Relaxed structures: Pnma MoO3(100) on I4/m Ba2CaWO6(110)

5 cells of MoO3(100) on 2 of Ba2CaWO6(110), with [02-1] along [1-10]; the film is strained by +1.6% and −3.9% in the plane and +0.8% along its normal. The learned potential PET-MAD placed the film on the substrate, for up to three pairs of terminations. DFT then relaxed up to 6 Å on each side of the interface, with the rest of the substrate held and the rest of the film rigid, and the same atoms of each slab alone.

The interface (20 Ba, 10 Ca, 30 Mo, 150 O and 10 W atoms), relaxed in r2SCAN+rVV10:
220
Lattice="5.9237 5.9258 0 -5.9279 5.9258 0 0 0 56" pbc="T T F"
Ca -2.957 2.967 7.201
Ca -2.96 8.893 7.201
O -1.317 4.611 7.333
O 4.609 4.611 7.333
O -1.312 1.333 7.386
O -4.595 4.609 7.39
O 1.331 4.609 7.39
O -4.597 7.253 7.421
O -1.314 7.259 7.386
O 1.328 7.253 7.421
W -0.004 5.922 7.59
W -0.006 11.848 7.59
Ba 0.005 2.96 9.364
Ba -2.964 5.931 9.366
O -0.039 5.888 9.394
Ba 2.961 5.931 9.366
O 5.886 5.888 9.394
Ba 0.003 8.886 9.364
O -2.924 2.999 9.553
O -2.926 8.925 9.553
O -1.607 1.605 11.516
O 1.604 1.609 11.454
W -2.963 2.965 11.488
W 2.963 2.965 11.488
O -4.319 4.323 11.512
O 1.607 4.323 11.512
O -1.609 7.531 11.516
O 1.602 7.535 11.454
Ca 0.001 0.001 11.594
O -1.606 4.321 11.569
O 4.32 4.321 11.569
Ca -0.001 5.927 11.594
O 2.924 2.925 13.435
O 2.921 8.851 13.435
Ba -0.001 2.963 13.61
Ba -2.965 5.926 13.61
Ba 2.961 5.926 13.61
Ba -0.003 8.889 13.61
O 0.038 0.038 13.784
O 0.036 5.964 13.784
W 0 0 15.704
O -1.359 1.358 15.704
Ca -2.964 2.963 15.704
Ca 2.962 2.963 15.704
O -4.569 4.567 15.704
O -1.36 4.568 15.65
O 1.357 4.567 15.704
O 4.566 4.568 15.65
W -0.002 5.926 15.704
O -1.361 7.284 15.704
O 1.358 1.358 15.758
O 1.356 7.284 15.758
O -0.04 5.888 17.625
O 5.886 5.888 17.625
Ba -0.001 2.963 17.799
Ba -2.965 5.926 17.799
Ba 2.961 5.926 17.799
Ba -0.003 8.889 17.799
O -2.926 3.001 17.973
O 3 3.001 17.973
O 1.604 1.605 19.84
O 1.602 7.53 19.84
Ca 0 0 19.894
O -1.605 1.605 19.894
W -2.964 2.963 19.894
W 2.962 2.963 19.894
O -4.323 4.321 19.894
O -1.606 4.321 19.948
O 1.603 4.321 19.894
O 4.32 4.321 19.948
Ca -0.002 5.926 19.894
O -1.607 7.53 19.894
O 2.912 2.918 21.812
O 2.904 8.834 21.808
Ba 0.013 2.967 21.968
Ba -2.951 5.923 21.96
Ba 2.965 5.92 21.978
Ba -0.006 8.862 21.973
O 0.04 0.159 22.174
O 0.067 5.989 22.166
O -1.219 4.418 23.942
O -1.211 10.374 23.937
O -4.438 4.75 24.033
W -0.017 0.029 24.112
Ca 2.956 2.978 24.115
O 1.516 4.745 24.099
W 0 5.924 24.116
O -1.507 7.138 24.054
O 4.381 7.134 24.147
Ca 2.929 8.892 24.081
O 1.173 1.544 24.24
O 1.183 7.43 24.207
O -0.147 5.775 25.989
Ba -2.976 5.913 26.035
O -0.071 11.749 26
Ba -0.012 8.958 26.143
Ba -0.216 2.996 26.185
Ba 2.996 5.857 26.2
O -2.836 3.253 26.297
O -2.578 9.204 26.312
O -1.574 1.663 28.623
O 1.694 2.844 28.636
O 0.85 6.578 28.629
O -2.872 5.367 28.677
O -0.409 10.063 28.665
Mo -1.629 1.708 30.316
Mo 1.883 2.891 30.313
Mo 0.75 6.478 30.313
Mo -2.825 5.276 30.36
Mo -0.462 10.018 30.35
O -2.236 3.526 30.531
O 1.311 4.728 30.549
O 4.876 5.901 30.625
O -3.437 7.107 30.613
O 0.133 8.278 30.609
O -1.054 5.929 30.8
O 2.51 7.113 30.838
O -2.262 9.482 30.769
O 0.103 2.371 30.873
O -4.609 4.74 30.866
O -1.652 1.778 32.745
O 1.902 2.965 32.731
O -2.828 5.327 32.724
O 0.722 6.509 32.731
O -0.471 10.065 32.734
O -0.484 4.204 32.937
O 3.077 5.383 32.934
O -5.215 6.572 32.944
O -1.67 7.755 32.928
O 1.89 8.939 32.94
Mo 0.06 2.541 33.238
Mo 3.613 3.719 33.239
Mo -4.678 4.909 33.237
Mo -1.113 6.097 33.238
Mo 2.437 7.279 33.239
O 0.091 2.455 34.904
O -4.65 4.826 34.904
O -1.095 6.011 34.904
O 2.46 7.196 34.904
O -2.281 9.567 34.904
O -2.289 3.635 35.514
O 1.266 4.82 35.514
O 4.821 6.005 35.514
O -3.475 7.191 35.514
O 0.08 8.376 35.514
Mo -2.312 3.708 37.184
Mo 1.243 4.894 37.184
Mo 4.798 6.079 37.184
Mo -3.498 7.264 37.184
Mo 0.057 8.449 37.184
O -1.642 1.828 37.481
O 1.913 3.014 37.481
O -2.829 5.384 37.481
O 0.727 6.569 37.481
O -0.46 10.124 37.481
O -0.453 4.13 37.683
O 3.102 5.315 37.683
O -5.194 6.5 37.683
O -1.639 7.685 37.683
O 1.916 8.87 37.683
O -2.233 3.533 39.595
O 1.321 4.718 39.595
O 4.877 5.904 39.595
O -3.42 7.089 39.595
O 0.135 8.274 39.595
O 0.146 2.28 39.798
O -4.596 4.651 39.798
O -1.041 5.836 39.798
O 2.514 7.021 39.798
O -2.227 9.392 39.798
Mo -0.381 3.952 40.095
Mo 3.174 5.137 40.095
Mo -5.123 6.322 40.095
Mo -1.568 7.507 40.095
Mo 1.987 8.693 40.095
O -0.404 4.024 41.766
O 3.151 5.209 41.766
O -5.145 6.394 41.766
O -1.59 7.58 41.766
O 1.965 8.765 41.766
O -1.599 1.651 42.368
O 1.956 2.836 42.368
O -2.785 5.207 42.368
O 0.77 6.392 42.368
O -0.416 9.947 42.368
Mo -1.574 1.58 44.036
Mo 1.981 2.766 44.036
Mo -2.761 5.136 44.036
Mo 0.794 6.321 44.036
Mo -0.392 9.877 44.036
O -2.248 3.46 44.342
O 1.307 4.645 44.342
O 4.862 5.83 44.342
O -3.434 7.016 44.342
O 0.121 8.201 44.342
O 0.118 2.331 44.526
O -4.623 4.702 44.526
O -1.068 5.887 44.526
O 2.487 7.072 44.526
O -2.255 9.442 44.526
O -1.647 1.713 46.468
O 1.908 2.898 46.468
O -2.834 5.269 46.468
O 0.721 6.454 46.468
O -0.465 10.009 46.468
O -0.474 4.146 46.669
O 3.081 5.331 46.669
O -5.216 6.516 46.669
O -1.661 7.702 46.669
O 1.894 8.887 46.669
Mo 0.055 2.474 46.975
Mo 3.61 3.659 46.975
Mo -4.686 4.844 46.975
Mo -1.131 6.029 46.975
Mo 2.424 7.215 46.975
O 0.077 2.404 48.636
O -4.665 4.775 48.636
O -1.11 5.96 48.636
O 2.445 7.145 48.636
O -2.296 9.515 48.636

The strained slab of Pnma MoO3(100) alone (30 Mo and 90 O atoms), relaxed in r2SCAN+rVV10:
120
Lattice="5.9237 5.9258 0 -5.9279 5.9258 0 0 0 33.6" pbc="T T F"
O -1.66 1.682 6.855
O 1.895 2.867 6.854
O -2.847 5.238 6.854
O 0.709 6.423 6.854
O -0.478 9.978 6.854
Mo 1.922 2.801 8.516
Mo -2.82 5.171 8.516
Mo 0.735 6.356 8.516
Mo 4.29 7.542 8.516
Mo -0.451 9.912 8.516
O -2.179 3.535 8.825
O 1.375 4.72 8.825
O 4.93 5.905 8.824
O -3.365 7.09 8.824
O 0.19 8.276 8.824
O 0.139 2.401 9.02
O -4.602 4.77 9.02
O -1.047 5.956 9.02
O 2.508 7.141 9.02
O -2.234 9.512 9.02
O -1.633 1.788 10.959
O 1.922 2.973 10.959
O -2.819 5.342 10.959
O 0.736 6.528 10.959
O -0.451 10.084 10.959
O -0.441 4.226 11.149
O 3.114 5.411 11.149
O -5.183 6.596 11.149
O -1.627 7.782 11.149
O 1.928 8.967 11.149
Mo 0.037 2.542 11.458
Mo 3.592 3.727 11.458
Mo -4.704 4.912 11.458
Mo -1.149 6.097 11.458
Mo 2.406 7.283 11.458
O 0.063 2.468 13.124
O 3.618 3.654 13.124
O -4.679 4.839 13.124
O -1.124 6.024 13.124
O 2.432 7.209 13.124
O -2.317 3.648 13.734
O 1.238 4.833 13.734
O 4.793 6.018 13.734
O -3.504 7.203 13.734
O 0.051 8.389 13.734
Mo -2.341 3.721 15.405
Mo 1.215 4.907 15.405
Mo 4.77 6.092 15.405
Mo -3.527 7.277 15.405
Mo 0.028 8.462 15.405
O -1.671 1.841 15.701
O 1.884 3.026 15.701
O -2.857 5.397 15.701
O 0.698 6.582 15.701
O -0.489 10.137 15.701
O -0.481 4.143 15.903
O 3.074 5.328 15.903
O -5.223 6.513 15.903
O -1.668 7.698 15.903
O 1.887 8.883 15.903
O -2.262 3.546 17.815
O 1.293 4.731 17.815
O 4.848 5.916 17.815
O -3.449 7.102 17.815
O 0.107 8.287 17.815
O 0.117 2.293 18.018
O -4.624 4.664 18.018
O -1.069 5.849 18.018
O 2.486 7.034 18.018
O -2.256 9.404 18.018
Mo -0.41 3.965 18.315
Mo 3.145 5.15 18.315
Mo -5.151 6.335 18.315
Mo -1.596 7.52 18.315
Mo 1.959 8.705 18.315
O -0.432 4.037 19.986
O 3.123 5.222 19.986
O -5.174 6.407 19.986
O -1.619 7.592 19.986
O 1.937 8.777 19.986
O -1.627 1.664 20.588
O 1.928 2.849 20.588
O -2.814 5.22 20.588
O 0.741 6.405 20.588
O -0.445 9.96 20.588
Mo 1.952 2.778 22.256
Mo -2.789 5.149 22.256
Mo 0.766 6.334 22.256
Mo 4.321 7.519 22.256
Mo -0.421 9.889 22.256
O -2.276 3.473 22.562
O 1.279 4.658 22.562
O 4.834 5.843 22.562
O -3.463 7.028 22.562
O 0.092 8.213 22.562
O 0.09 2.344 22.746
O -4.652 4.715 22.746
O -1.097 5.9 22.746
O 2.458 7.085 22.746
O -2.283 9.455 22.746
O -1.676 1.726 24.688
O 1.879 2.911 24.688
O -2.862 5.282 24.688
O 0.693 6.467 24.688
O -0.494 10.022 24.688
O -0.503 4.159 24.889
O 3.052 5.344 24.889
O -5.244 6.529 24.889
O -1.689 7.714 24.889
O 1.866 8.899 24.889
Mo 0.026 2.487 25.195
Mo 3.582 3.672 25.195
Mo -4.715 4.857 25.195
Mo -1.16 6.042 25.195
Mo 2.395 7.227 25.195
O 0.048 2.417 26.856
O -4.693 4.787 26.856
O -1.138 5.973 26.856
O 2.417 7.158 26.856
O -2.325 9.528 26.856

The interface (20 Ba, 10 Ca, 30 Mo, 150 O and 10 W atoms), relaxed in r2SCAN+rVV10:
220
Lattice="5.9237 5.9258 0 -5.9279 5.9258 0 0 0 56" pbc="T T F"
O -0.32 5.603 7.306
O -0.323 11.529 7.306
Ba -0.032 3.129 7.64
Ba -2.803 5.892 7.645
Ba 3.123 5.892 7.645
Ba -0.034 9.055 7.64
O -2.87 3.053 7.661
O -2.872 8.978 7.661
Ca 0.018 0.018 9.531
O 1.601 1.62 9.469
Ca 0.016 5.943 9.531
O 1.599 7.546 9.469
W 2.959 2.96 9.572
O -4.312 4.333 9.585
O 1.614 4.333 9.585
O -1.615 7.518 9.588
O 4.311 7.518 9.588
W 2.957 8.886 9.572
O -1.597 4.308 9.727
O -1.599 10.233 9.727
O 2.876 2.876 11.501
O 2.874 8.802 11.501
Ba 0.003 2.966 11.703
Ba -2.961 5.931 11.703
Ba 2.965 5.931 11.703
Ba 0.001 8.892 11.703
O 0.048 0.047 11.856
O 0.046 5.973 11.856
O -1.36 4.568 13.717
O 4.566 4.568 13.717
W 0 0 13.771
O -1.359 1.358 13.771
O 1.358 1.358 13.825
Ca -2.964 2.963 13.771
Ca 2.962 2.963 13.771
O -4.569 4.567 13.771
O 1.357 4.567 13.771
W -0.002 5.926 13.771
O -1.361 7.284 13.771
O 1.356 7.284 13.825
O -0.04 5.888 15.691
O 5.886 5.888 15.691
Ba -0.001 2.963 15.865
Ba -2.965 5.926 15.865
Ba 2.961 5.926 15.865
Ba -0.003 8.889 15.865
O -2.926 3.001 16.04
O 3 3.001 16.04
O 1.604 1.605 17.906
O 1.602 7.53 17.906
Ca 0 0 17.96
O -1.605 1.605 17.96
W -2.964 2.963 17.96
W 2.962 2.963 17.96
O -4.323 4.321 17.96
O -1.606 4.321 18.014
O 1.603 4.321 17.96
O 4.32 4.321 18.014
Ca -0.002 5.926 17.96
O -1.607 7.53 17.96
O 2.924 2.925 19.881
O 2.921 8.851 19.881
Ba -0.001 2.963 20.055
Ba -2.965 5.926 20.055
Ba 2.961 5.926 20.055
Ba -0.003 8.889 20.055
O 0.038 0.038 20.229
O 0.036 5.964 20.229
Ca -2.959 2.961 22.05
O -1.461 4.684 22.094
O 4.463 4.68 22.115
Ca -2.961 8.888 22.097
O 1.242 10.384 22.134
O -1.237 1.465 22.152
O 1.25 4.457 22.153
W -5.92 5.926 22.186
W 0.004 5.925 22.186
O -4.453 7.172 22.203
O 1.471 7.166 22.194
O -1.244 7.393 22.164
O -0.028 5.893 24.107
O -0.018 11.82 24.108
O -2.933 3.009 24.223
Ba 0.04 2.961 24.28
Ba 2.975 5.899 24.277
Ba -2.951 5.954 24.281
O -2.939 8.908 24.344
Ba -0.016 8.886 24.278
W -2.951 2.968 26.012
O -1.6 1.677 26.197
O -1.678 4.319 26.244
O 1.686 7.527 26.172
W -2.952 8.892 26.172
O 1.606 10.161 26.225
O 1.625 1.651 26.284
O 1.66 4.309 26.292
O -1.648 7.536 26.289
O -1.607 10.195 26.327
Ca -5.915 5.923 26.625
Ca 0.009 5.927 26.619
O -2.957 8.886 28.612
O -0.378 4.386 28.67
O -4.377 5.506 28.696
O 4.415 6.359 28.667
O 0.449 7.495 28.678
Mo -0.481 4.158 30.33
Mo -4.092 5.344 30.346
Mo 4.271 6.488 30.336
Mo 0.675 7.667 30.334
Mo -2.879 8.879 30.309
O -2.386 4.767 30.445
O 2.385 7.107 30.491
O 1.189 3.554 30.639
O -1.205 8.31 30.601
O -1.221 2.406 30.733
O -0.01 0.013 30.802
O 3.503 4.754 30.816
O -3.592 7.147 30.837
O 1.144 9.489 30.754
O -0.038 5.95 30.915
O 2.936 2.98 32.736
O -0.648 4.168 32.72
O -4.151 5.343 32.717
O 4.086 6.55 32.733
O 0.572 7.728 32.718
O 0.497 1.809 32.941
O 2.872 8.925 32.927
O -0.675 10.116 32.94
O 1.684 5.356 32.953
O -1.866 6.564 32.952
Mo -1.383 2.446 33.244
Mo 3.359 4.816 33.242
Mo -0.2 6.002 33.239
Mo -3.752 7.194 33.24
Mo 0.993 9.557 33.243
O -1.309 2.424 34.907
O 3.431 4.795 34.907
O -0.125 5.98 34.907
O -3.68 7.165 34.907
O 1.059 9.535 34.907
O 1.067 3.619 35.517
O -2.489 4.804 35.517
O 5.807 5.989 35.517
O 2.251 7.174 35.517
O -1.305 8.359 35.517
Mo 0.994 3.642 37.187
Mo -2.562 4.827 37.187
Mo 5.733 6.012 37.187
Mo 2.178 7.197 37.187
Mo -1.378 8.383 37.187
O 2.874 2.973 37.484
O -0.682 4.158 37.484
O -4.238 5.343 37.484
O 4.058 6.528 37.484
O 0.502 7.713 37.484
O 0.573 1.783 37.686
O 1.757 5.338 37.686
O -1.799 6.523 37.686
O 2.941 8.894 37.686
O -0.615 10.079 37.686
O 1.169 3.564 39.598
O -2.387 4.749 39.598
O 5.909 5.934 39.598
O 2.353 7.119 39.598
O -1.203 8.304 39.598
O -1.133 2.37 39.801
O 3.606 4.74 39.801
O 0.05 5.926 39.801
O -3.505 7.111 39.801
O 1.234 9.481 39.801
Mo 0.751 1.711 40.098
Mo -2.805 2.896 40.098
Mo 1.935 5.267 40.098
Mo -1.621 6.452 40.098
Mo -0.437 10.007 40.098
O 0.679 1.734 41.769
O -2.877 2.919 41.769
O 1.863 5.289 41.769
O -1.693 6.474 41.769
O -0.509 10.03 41.769
O -0.505 4.115 42.371
O -4.061 5.3 42.371
O 4.235 6.485 42.371
O 0.679 7.67 42.371
O -2.877 8.855 42.371
Mo -0.434 4.09 44.038
Mo -3.99 5.275 44.038
Mo 4.306 6.461 44.038
Mo 0.75 7.646 44.038
Mo -2.806 8.831 44.038
O 1.242 3.578 44.345
O -2.314 4.763 44.345
O -5.87 5.948 44.345
O 2.426 7.133 44.345
O -1.13 8.318 44.345
O -1.184 2.397 44.529
O 3.556 4.768 44.529
O 0 5.953 44.529
O -3.556 7.138 44.529
O 1.184 9.508 44.529
O -0.567 4.163 46.471
O -4.123 5.348 46.471
O 4.173 6.534 46.471
O 0.617 7.719 46.471
O -2.939 8.904 46.471
O 0.557 1.804 46.671
O 1.741 5.36 46.671
O -1.815 6.545 46.671
O 2.925 8.915 46.671
O -0.631 10.1 46.671
Mo -1.327 2.461 46.978
Mo 3.413 4.831 46.978
Mo -0.143 6.016 46.978
Mo -3.699 7.201 46.978
Mo 1.041 9.572 46.978
O -1.257 2.439 48.639
O 3.483 4.809 48.639
O -0.073 5.994 48.639
O -3.629 7.179 48.639
O 1.111 9.55 48.639
